Relaxed structures from a DFT study of As on Si's site next to B on Si's site in SiO2 (P3221)

They can include metastable forms, forms that only their symmetry keeps from distorting, and reference structures, such as a clean host or a free molecule. Many lattices were held, and may come from another functional. Learned potentials proposed many of the starting structures, and made any amorphous part.

A supercell with the defect (1 As, 1 B, 96 O and 46 Si atoms, charge +1, net moment 1 μB), relaxed in HSE06:
144
Lattice="-12.2981 4.2602 0 -2.4596 -12.7805 0 7.3788 4.2602 10.8321" pbc="T T T"
Si -8.554 -6.291 0.012
Si -1.129 -1.948 0.007
Si -8.535 2.262 0.016
O -4.619 -10.266 0.615
O -2.135 -6.096 0.61
O -11.996 -5.946 0.622
O -9.51 -1.75 0.626
O -4.6 -1.745 0.629
O -7.081 2.534 0.646
O -7.102 -6.104 0.674
O -11.973 2.551 0.659
O -4.626 -6.89 1
O -2.19 -11.075 1.193
O -9.589 -6.765 1.163
O -11.963 -2.502 1.165
O -7.057 -2.5 1.16
O -2.135 -2.45 1.161
O -9.533 1.765 1.179
O -4.616 1.784 1.151
Si -3.693 -10.753 1.828
Si -6.033 -6.601 1.773
Si -1.122 -6.534 1.799
Si -8.515 -2.251 1.793
Si -3.601 -2.24 1.792
Si -10.991 2.008 1.82
Si -6.074 2.014 1.795
Si -11.004 -6.489 1.851
O -1.634 -7.922 2.44
O -11.602 -7.843 2.45
O -9.047 -3.631 2.431
O -4.09 -3.638 2.418
O 0.772 -3.634 2.446
O -6.59 0.626 2.421
O -6.503 -7.963 2.495
O -1.74 0.664 2.485
O -3.54 -9.621 2.945
O -5.876 -5.455 2.893
O -1.086 -5.402 2.943
O -10.945 -5.337 2.964
O -8.454 -1.137 2.957
O -3.575 -1.134 2.965
O 1.369 -1.144 2.992
O -6.001 3.126 2.959
Si -7.509 -8.543 3.626
Si -2.587 -8.501 3.608
Si -5.02 -4.273 3.573
Si -0.157 -4.26 3.609
Si -9.962 -4.222 3.618
Si -7.507 0 3.591
Si -2.664 0.002 3.64
Si -10.012 4.263 3.641
O -8.437 -7.364 4.207
O -3.522 -7.352 4.226
O -5.988 -3.154 4.217
O -1.109 -3.127 4.244
O -8.433 1.139 4.25
O -10.838 -3.069 4.308
O -3.622 1.105 4.314
O 1.351 1.128 4.304
O -9.026 -4.884 4.745
O -6.558 -0.633 4.732
O -1.678 -9.139 4.768
O -4.102 -4.863 4.762
O 0.775 -4.865 4.778
O -1.703 -0.622 4.769
O -9.028 3.641 4.756
O -4.217 3.591 4.85
Si -8.522 -6.267 5.387
Si -3.592 -6.247 5.403
Si -6.066 -2.027 5.372
Si -1.174 -2.004 5.4
Si -8.556 2.245 5.412
Si 1.289 2.271 5.443
Si 1.337 -6.209 5.467
Si -3.706 2.204 5.493
O -7.07 -6.039 6.044
O 0.279 -1.743 6.033
O -2.14 -6.021 6.052
O -4.623 -1.783 6.05
O -7.135 2.472 6.134
O -2.248 2.453 6.123
O 2.746 2.524 6.074
O -9.545 -1.632 6.175
O -7.088 -2.493 6.527
O 2.71 -2.523 6.536
O -7.082 6.008 6.527
O -4.603 -6.754 6.555
O 0.314 -6.75 6.594
O -2.159 -2.499 6.579
O 0.265 1.8 6.593
O -4.717 1.681 6.657
Si -6.061 -6.533 7.195
Si -1.15 -6.528 7.222
Si 1.269 -2.259 7.193
Si -3.612 -2.249 7.213
Si 3.781 2.017 7.204
Si -8.482 -2.173 7.27
Si -6.146 2.033 7.314
Si -1.187 2.004 7.251
O 3.253 0.638 7.846
O -1.686 -7.91 7.852
O 3.277 -7.817 7.897
O -4.117 -3.626 7.887
O 0.731 -3.624 7.851
O -1.645 0.605 7.903
O -4.106 4.878 7.869
O -6.741 0.725 8.121
O 1.37 -1.137 8.349
O -5.997 -5.403 8.356
O -1.105 -5.418 8.393
O -3.559 -1.131 8.381
O -1.126 3.139 8.394
O 3.902 3.132 8.36
O -6.03 3.191 8.413
O 4.047 -5.381 8.472
Si 2.339 -8.488 9.02
Si -5.044 -4.296 9.002
Si -0.178 -4.263 9.018
B -7.524 -0.083 9.03
Si -2.602 -0.009 9.042
Si 2.333 -0.021 8.988
Si -5.046 4.299 9.045
Si -0.154 4.259 9.023
O 3.915 -3.246 9.552
O -6.068 -3.132 9.599
O 1.363 -7.379 9.664
O -1.13 -3.148 9.685
O -3.539 1.135 9.678
O 1.424 1.085 9.712
O -1.068 5.416 9.681
O -5.96 5.457 9.679
O 3.32 -0.725 10.066
O -4.173 -4.87 10.219
O 0.792 -4.864 10.163
O -1.686 -0.645 10.209
O -6.643 -0.492 10.18
O -4.127 3.645 10.195
O 0.791 3.609 10.155
O 5.736 3.695 10.194
Si 1.29 -6.25 10.807
Si 3.817 -2.068 10.767
As -6.135 -1.951 10.791
Si 1.325 2.247 10.827
Si -3.59 2.267 10.829
